Relaxed point defects in ZrN3GaZn (P63mc)

Each is one defect in a periodic cell, named by the atoms that it adds and removes. Nearby atoms may have rearranged, and its site needn't be the most stable one. Unless it was free, the lattice is the bulk crystal's, which may come from another functional.

Zr in place of one N atom (Ga18N53Zn18Zr19, charge +6, atomic moments summing to 0.4 μB), loosely relaxed in r2SCAN:
108
Lattice="9.7309 0 0 4.8655 8.4272 0 0 0 15.7991" pbc="T T T"
Zr 0.034 0.003 0.041
Zr 1.655 2.808 0.039
Zr 8.144 2.808 0.001
Zr 9.762 5.629 0.005
Zr 11.376 8.422 0.006
Zr 3.274 0.003 0.057
N 6.502 1.865 1.046
N 4.876 4.677 0.999
N 8.12 4.672 1.047
N 3.273 1.873 1.081
N 9.741 1.868 1.101
N 11.365 4.678 1.09
N 6.5 7.462 1.082
N 9.756 7.473 1.085
N 12.986 7.478 1.092
Ga 4.701 4.805 2.809
Ga 6.36 1.781 2.882
Ga 8.13 4.862 2.877
Ga 9.799 1.846 2.987
Ga 3.246 1.871 2.997
Ga 11.374 4.731 2.982
Ga 6.493 7.509 3
Ga 9.735 7.5 3.012
Ga 12.959 7.478 2.988
N 6.474 3.748 3.614
N 3.252 3.756 3.648
N 1.631 0.943 3.658
N 4.841 0.93 3.653
N 8.079 1.057 3.722
N 9.62 3.727 3.73
N 4.866 6.569 3.653
N 8.108 6.597 3.655
N 11.351 6.569 3.679
Zr 7.802 3.008 5.019
Zn 5.42 4.253 5.09
Zn 7.966 0.413 5.534
Zn 10.109 4.196 5.526
Zn 1.852 0.804 5.553
Zn 4.906 0.874 5.584
Zn 3.051 3.588 5.578
Zn 8.192 6.579 5.583
Zn 11.385 6.557 5.622
Zn 4.923 6.724 5.593
N 6.727 1.848 6.518
N 8.269 4.507 6.532
N 3.288 1.847 6.623
N 6.539 7.477 6.642
N 4.856 4.711 6.749
N 11.479 4.68 6.71
N 13.06 7.4 6.717
N 9.801 7.468 6.652
Zr 4.903 2.771 7.963
Zr 6.534 5.578 7.958
Zr 8.169 8.378 8.021
Zr 1.758 2.792 8.13
Zr 3.294 5.577 8.061
Zr 9.79 5.587 8.072
Zr 4.936 8.301 8.124
Zr 11.394 8.367 8.065
Zr 8.109 2.795 8.168
N 1.675 0.906 8.992
N 4.933 0.933 8.976
N 8.186 0.893 9.001
N 3.332 3.682 9.034
N 6.525 3.717 8.999
N 9.806 3.695 8.998
N 4.969 6.499 9.034
N 8.151 6.503 8.975
N 11.403 6.525 9.032
Ga 1.659 0.907 11.012
Ga 4.903 0.911 10.994
Ga 8.15 0.904 11.019
Ga 6.52 3.716 11.023
Ga 9.771 3.71 11.023
Ga 4.912 6.521 11.05
Ga 8.142 6.522 10.995
Ga 11.386 6.525 11.038
Ga 3.287 3.709 11.051
N 3.28 1.835 11.541
N 6.525 1.842 11.531
N 9.77 1.839 11.544
N 11.39 4.648 11.544
N 4.904 4.65 11.546
N 8.146 4.651 11.529
N 6.53 7.464 11.539
N 9.759 7.466 11.529
N 13.014 7.46 11.542
Zn 3.247 1.829 13.483
Zn 6.514 1.846 13.471
Zn 9.762 1.846 13.485
Zn 11.358 4.643 13.483
Zn 4.888 4.663 13.48
Zn 8.14 4.662 13.471
Zn 6.519 7.5 13.48
Zn 9.728 7.484 13.471
Zn 13.002 7.492 13.481
N 1.635 0.918 14.53
N 4.876 0.912 14.508
N 8.128 0.917 14.517
N 3.248 3.725 14.504
N 6.506 3.724 14.492
N 9.746 3.721 14.515
N 4.877 6.547 14.502
N 8.125 6.542 14.503
N 11.361 6.539 14.505
Zr 4.885 2.801 15.766
Zr 3.256 5.631 15.769
Zr 6.519 5.634 15.766

Zr in place of one N atom (Ga18N53Zn18Zr19, charge -2, atomic moments summing to 0.7 μB), loosely relaxed in r2SCAN:
108
Lattice="9.7309 0 0 4.8655 8.4272 0 0 0 15.7991" pbc="T T T"
Zr 11.354 2.82 0.001
Zr 3.26 0.018 0.076
Zr 6.509 0.019 0.082
Zr 4.886 2.826 0.089
Zr 3.264 5.638 0.093
Zr 6.504 5.635 0.102
Zr 9.748 5.636 0.079
N 3.239 1.884 1.074
N 6.497 1.882 1.076
N 9.732 1.872 1.054
N 4.868 4.683 1.102
N 8.111 4.67 1.077
N 11.36 4.672 1.076
N 6.478 7.499 1.077
N 9.733 7.494 1.098
N 12.988 7.496 1.077
Ga 3.25 1.878 3.039
Ga 6.491 1.878 3.039
Ga 9.735 1.876 3.024
Ga 8.112 4.685 3.043
Ga 11.36 4.686 3.041
Ga 6.491 7.494 3.042
Ga 12.981 7.493 3.041
Ga 4.871 4.686 3.068
Ga 9.736 7.495 3.061
N 1.629 0.94 3.6
N 4.87 0.943 3.622
N 8.113 0.939 3.598
N 3.248 3.748 3.625
N 6.494 3.748 3.624
N 9.737 3.751 3.6
N 4.871 6.56 3.625
N 8.112 6.557 3.624
N 11.36 6.556 3.623
Zn 1.648 0.918 5.549
Zn 8.085 0.92 5.546
Zn 9.732 3.775 5.549
Zn 4.865 0.907 5.581
Zn 3.248 3.743 5.579
Zn 6.485 3.742 5.577
Zn 4.865 6.552 5.578
Zn 8.135 6.567 5.585
Zn 11.33 6.565 5.582
N 9.734 1.873 6.455
N 3.256 1.873 6.569
N 6.476 1.871 6.56
N 4.871 4.682 6.586
N 8.105 4.691 6.567
N 11.363 4.688 6.57
N 6.497 7.481 6.567
N 9.738 7.493 6.577
N 12.97 7.478 6.56
Zr 6.522 0.015 7.936
Zr 9.725 0.021 7.87
Zr 4.855 2.793 7.947
Zr 8.135 2.78 7.864
Zr 11.301 2.772 7.869
Zr 6.474 5.603 7.936
Zr 12.961 5.607 7.944
Zr 3.196 0.012 7.95
Zr 9.722 5.56 7.953
N 4.871 0.957 8.982
N 3.247 3.746 8.983
N 6.493 3.748 8.977
N 8.101 6.547 8.964
N 11.373 6.546 8.978
N 4.872 6.554 8.976
N 1.701 0.9 9.102
N 8.053 0.904 9.088
N 9.739 3.831 9.104
Zr 9.747 1.886 10.077
Ga 4.859 0.932 10.897
Ga 3.25 3.747 10.914
Ga 6.477 3.754 10.911
Ga 4.869 6.535 10.91
Ga 11.346 6.543 10.893
Ga 8.116 6.552 10.885
Ga 7.81 0.75 11.145
Ga 1.887 0.742 11.212
Ga 9.707 4.059 11.239
N 4.86 4.674 11.531
N 9.733 7.489 11.531
N 3.349 1.896 11.606
N 6.372 1.902 11.602
N 8.004 4.785 11.608
N 11.433 4.761 11.608
N 6.528 7.339 11.606
N 12.942 7.36 11.602
Zn 9.743 1.866 12.938
Zn 3.285 1.89 13.533
Zn 6.457 1.886 13.53
Zn 4.865 4.679 13.465
Zn 8.061 4.712 13.534
Zn 11.392 4.71 13.536
Zn 6.488 7.43 13.531
Zn 9.732 7.488 13.479
Zn 12.973 7.451 13.53
N 1.629 0.922 14.512
N 4.863 0.924 14.542
N 8.093 0.923 14.508
N 3.253 3.748 14.523
N 6.469 3.749 14.526
N 9.727 3.759 14.516
N 4.862 6.53 14.527
N 11.343 6.556 14.545
N 8.113 6.556 14.551
Zr 0.025 0.044 15.79
Zr 8.153 2.82 15.791

Zr in place of one Zn atom (Ga18N54Zn17Zr19, charge +2), loosely relaxed in r2SCAN:
108
Lattice="9.7309 0 0 4.8655 8.4272 0 0 0 15.7991" pbc="T T T"
Zr 3.275 0.001 0.041
Zr 6.482 0.002 0.046
Zr 4.878 2.829 0.05
Zr 3.264 5.623 0.049
Zr 6.496 5.626 0.05
Zr 9.743 5.649 0.042
Zr 1.664 2.836 0.173
Zr 8.092 2.837 0.189
Zr 4.879 8.405 0.193
N 3.253 1.846 1.081
N 6.477 1.848 1.081
N 9.73 1.873 1.119
N 4.864 4.68 1.074
N 8.12 4.703 1.083
N 11.335 4.704 1.081
N 6.512 7.49 1.082
N 9.735 7.493 1.061
N 12.95 7.493 1.081
Ga 3.253 1.872 3.072
Ga 6.489 1.872 3.075
Ga 9.737 1.878 3.101
Ga 4.87 4.685 3.055
Ga 8.116 4.692 3.076
Ga 11.356 4.691 3.073
Ga 6.499 7.495 3.076
Ga 9.737 7.496 3.056
Ga 12.974 7.495 3.075
N 1.632 0.939 3.631
N 4.871 0.937 3.623
N 8.112 0.939 3.631
N 3.249 3.749 3.619
N 6.493 3.75 3.618
N 9.737 3.755 3.632
N 4.872 6.56 3.617
N 8.119 6.562 3.622
N 11.355 6.561 3.622
Zn 1.638 0.941 5.575
Zn 4.874 0.945 5.571
Zn 8.111 0.94 5.575
Zn 3.26 3.756 5.568
Zn 6.488 3.756 5.568
Zn 9.74 3.759 5.575
Zn 4.874 6.552 5.567
Zn 8.116 6.56 5.57
Zn 11.363 6.56 5.57
N 3.258 1.884 6.591
N 6.495 1.883 6.589
N 9.742 1.882 6.588
N 4.877 4.692 6.594
N 8.117 4.693 6.59
N 11.366 4.693 6.59
N 6.498 7.496 6.59
N 9.741 7.499 6.59
N 12.985 7.496 6.589
Zr 4.851 2.795 7.934
Zr 8.089 2.797 7.914
Zr 11.342 2.797 7.913
Zr 6.472 5.602 7.935
Zr 9.715 5.607 7.921
Zr 12.96 5.602 7.933
Zr 8.099 8.41 7.921
Zr 11.334 8.41 7.922
Zr 14.58 8.407 7.912
N 1.628 0.933 8.938
N 8.106 0.934 8.937
N 9.733 3.75 8.938
N 4.869 0.936 8.961
N 3.243 3.743 8.961
N 6.493 3.744 8.962
N 4.868 6.559 8.961
N 8.112 6.556 8.962
N 11.354 6.556 8.961
Ga 1.659 0.903 10.857
Ga 4.86 0.927 10.913
Ga 8.057 0.903 10.855
Ga 3.241 3.741 10.91
Ga 6.478 3.742 10.911
Ga 9.723 3.789 10.857
Ga 4.859 6.543 10.91
Ga 11.344 6.55 10.913
Ga 8.108 6.55 10.914
N 9.725 1.866 11.41
N 3.232 1.868 11.516
N 6.485 1.869 11.518
N 4.859 4.675 11.527
N 8.103 4.671 11.521
N 11.345 4.67 11.517
N 6.477 7.485 11.52
N 9.726 7.485 11.511
N 12.973 7.486 11.518
Zn 9.73 7.489 13.441
Zn 3.287 1.903 13.452
Zn 6.424 1.902 13.454
Zr 9.716 1.857 13.458
Zn 4.86 4.676 13.462
Zn 8.048 4.703 13.457
Zn 11.407 4.703 13.453
Zn 6.48 7.418 13.456
Zn 12.971 7.417 13.455
N 4.854 0.928 14.494
N 1.564 0.963 14.483
N 8.142 0.953 14.478
N 3.227 3.732 14.532
N 6.484 3.732 14.532
N 9.725 3.672 14.485
N 8.101 6.545 14.498
N 11.342 6.542 14.496
N 4.856 6.553 14.532

Zr in place of one Zn atom (Ga18N54Zn17Zr19, charge +1, atomic moments summing to 0.7 μB), loosely relaxed in r2SCAN:
108
Lattice="9.7309 0 0 4.8655 8.4272 0 0 0 15.7991" pbc="T T T"
Zr 3.252 0.033 0.022
Zr 6.503 0.032 0.03
Zr 4.881 2.839 0.034
Zr 9.74 0.02 0.11
Zr 3.27 5.651 0.071
Zr 6.494 5.653 0.071
Zr 9.746 5.679 0.059
Zr 1.663 2.847 0.16
Zr 8.088 2.852 0.167
N 3.256 1.862 1.087
N 6.479 1.862 1.089
N 9.726 1.883 1.111
N 4.864 4.676 1.082
N 8.119 4.705 1.088
N 11.339 4.705 1.087
N 6.5 7.477 1.095
N 9.734 7.494 1.071
N 12.959 7.481 1.101
Ga 4.87 4.681 3.049
Ga 9.736 7.489 3.039
Ga 3.252 1.866 3.062
Ga 6.49 1.866 3.063
Ga 9.735 1.866 3.078
Ga 8.116 4.687 3.07
Ga 11.355 4.688 3.067
Ga 6.494 7.484 3.056
Ga 12.976 7.484 3.058
N 1.63 0.931 3.632
N 4.871 0.932 3.626
N 8.112 0.932 3.633
N 3.247 3.743 3.625
N 6.493 3.744 3.624
N 9.736 3.745 3.633
N 4.871 6.551 3.629
N 8.118 6.556 3.628
N 11.352 6.555 3.63
Zn 1.635 0.933 5.569
Zn 4.872 0.939 5.565
Zn 8.111 0.932 5.569
Zn 3.259 3.75 5.567
Zn 6.487 3.75 5.566
Zn 9.738 3.75 5.57
Zn 4.873 6.545 5.567
Zn 8.114 6.554 5.566
Zn 11.361 6.553 5.567
N 3.257 1.877 6.595
N 6.494 1.876 6.595
N 9.74 1.875 6.595
N 4.876 4.684 6.604
N 8.117 4.686 6.596
N 11.364 4.686 6.597
N 6.497 7.49 6.598
N 9.74 7.493 6.593
N 12.982 7.49 6.596
Zr 1.611 2.79 7.915
Zr 4.85 2.786 7.937
Zr 8.089 2.79 7.916
Zr 6.473 5.597 7.938
Zr 9.715 5.605 7.923
Zr 12.956 5.598 7.937
Zr 8.102 8.403 7.922
Zr 11.329 8.403 7.923
Zr 14.579 8.402 7.914
N 1.63 0.925 8.938
N 8.102 0.926 8.938
N 9.733 3.746 8.941
N 4.868 0.93 8.965
N 3.243 3.738 8.963
N 6.492 3.738 8.964
N 11.353 6.55 8.965
N 4.867 6.552 8.962
N 8.112 6.55 8.966
Ga 1.657 0.903 10.864
Ga 4.86 0.926 10.921
Ga 8.06 0.903 10.862
Ga 3.241 3.739 10.917
Ga 6.479 3.74 10.918
Ga 9.724 3.78 10.866
Ga 4.859 6.542 10.916
Ga 8.109 6.547 10.922
Ga 11.342 6.547 10.921
N 9.725 1.857 11.4
N 3.233 1.867 11.516
N 6.485 1.867 11.516
N 4.859 4.674 11.527
N 8.105 4.669 11.524
N 11.345 4.668 11.522
N 6.478 7.484 11.518
N 9.726 7.483 11.515
N 12.971 7.484 11.517
Zn 3.297 1.908 13.461
Zn 6.429 1.9 13.462
Zr 9.722 1.862 13.459
Zn 4.863 4.687 13.472
Zn 8.049 4.711 13.469
Zn 11.41 4.709 13.468
Zn 6.486 7.427 13.46
Zn 12.965 7.428 13.46
Zn 9.731 7.501 13.453
N 4.857 0.947 14.475
N 1.597 0.975 14.472
N 8.12 0.965 14.469
N 3.233 3.746 14.522
N 6.485 3.743 14.519
N 9.729 3.676 14.481
N 4.857 6.562 14.514
N 8.104 6.554 14.494
N 11.341 6.55 14.49

Zr in place of one Ga atom (Ga17N54Zn18Zr19, charge +1), loosely relaxed in r2SCAN:
108
Lattice="9.7309 0 0 4.8655 8.4272 0 0 0 15.7991" pbc="T T T"
Zr 3.261 0.013 0.045
Zr 6.501 0.011 0.046
Zr 1.648 2.83 -0.001
Zr 4.88 2.822 0.046
Zr 3.258 5.632 0.047
Zr 6.505 5.633 0.047
Zr 9.748 5.632 0.045
N 9.73 1.871 1.04
N 3.234 1.876 1.067
N 6.494 1.876 1.067
N 4.864 4.681 1.071
N 8.111 4.67 1.068
N 11.351 4.671 1.069
N 6.478 7.497 1.069
N 9.73 7.49 1.074
N 12.981 7.495 1.068
Ga 3.298 1.886 3.025
Ga 6.442 1.884 3.024
Ga 4.875 4.688 3.035
Ga 8.09 4.727 3.024
Ga 11.39 4.723 3.026
Ga 12.959 7.447 3.025
Ga 6.517 7.452 3.024
Ga 9.737 7.495 3.039
Zr 9.728 1.869 3.087
N 4.87 0.936 3.631
N 6.499 3.75 3.622
N 3.253 3.752 3.622
N 4.874 6.565 3.622
N 8.122 6.562 3.63
N 11.353 6.559 3.631
N 1.728 0.892 3.652
N 8.009 0.881 3.654
N 9.744 3.858 3.653
Zn 1.674 0.92 5.607
Zn 4.874 0.938 5.578
Zn 8.068 0.913 5.609
Zn 3.26 3.754 5.572
Zn 6.494 3.753 5.572
Zn 9.742 3.799 5.607
Zn 4.876 6.557 5.572
Zn 8.123 6.563 5.576
Zn 11.358 6.562 5.578
N 3.261 1.883 6.605
N 6.493 1.883 6.605
N 9.743 1.88 6.555
N 4.878 4.691 6.6
N 8.118 4.695 6.604
N 11.369 4.694 6.605
N 6.502 7.495 6.603
N 9.743 7.5 6.607
N 12.985 7.493 6.605
Zr 4.849 2.793 7.948
Zr 8.09 2.795 7.947
Zr 11.343 2.796 7.946
Zr 6.471 5.603 7.946
Zr 12.96 5.602 7.947
Zr 4.852 8.405 7.947
Zr 9.716 5.606 7.96
Zr 8.096 8.408 7.96
Zr 11.334 8.408 7.962
N 1.62 0.939 8.963
N 4.867 0.937 8.974
N 8.117 0.938 8.964
N 3.243 3.743 8.968
N 6.493 3.744 8.968
N 9.734 3.74 8.963
N 4.868 6.556 8.969
N 8.111 6.553 8.973
N 11.356 6.553 8.974
Ga 1.616 0.931 10.93
Ga 4.86 0.931 10.938
Ga 8.104 0.931 10.931
Ga 3.239 3.74 10.934
Ga 6.482 3.74 10.934
Ga 9.726 3.74 10.929
Ga 4.86 6.549 10.934
Ga 8.104 6.549 10.936
Ga 11.347 6.549 10.938
N 3.238 1.867 11.519
N 6.482 1.867 11.519
N 9.726 1.867 11.513
N 4.86 4.676 11.523
N 8.104 4.676 11.517
N 11.347 4.676 11.518
N 6.482 7.486 11.518
N 9.725 7.485 11.525
N 12.969 7.486 11.519
Zn 9.727 1.87 13.448
Zn 3.245 1.858 13.455
Zn 6.469 1.855 13.456
Zn 4.86 4.676 13.462
Zn 8.109 4.688 13.454
Zn 11.344 4.688 13.455
Zn 6.494 7.483 13.454
Zn 9.723 7.484 13.464
Zn 12.953 7.48 13.456
N 1.617 0.926 14.494
N 4.856 0.927 14.508
N 8.097 0.926 14.495
N 3.236 3.737 14.505
N 6.482 3.736 14.506
N 9.724 3.741 14.493
N 4.858 6.549 14.507
N 8.1 6.545 14.509
N 11.344 6.545 14.508
Zr 8.11 2.829 15.792
Zr 4.879 8.424 15.79
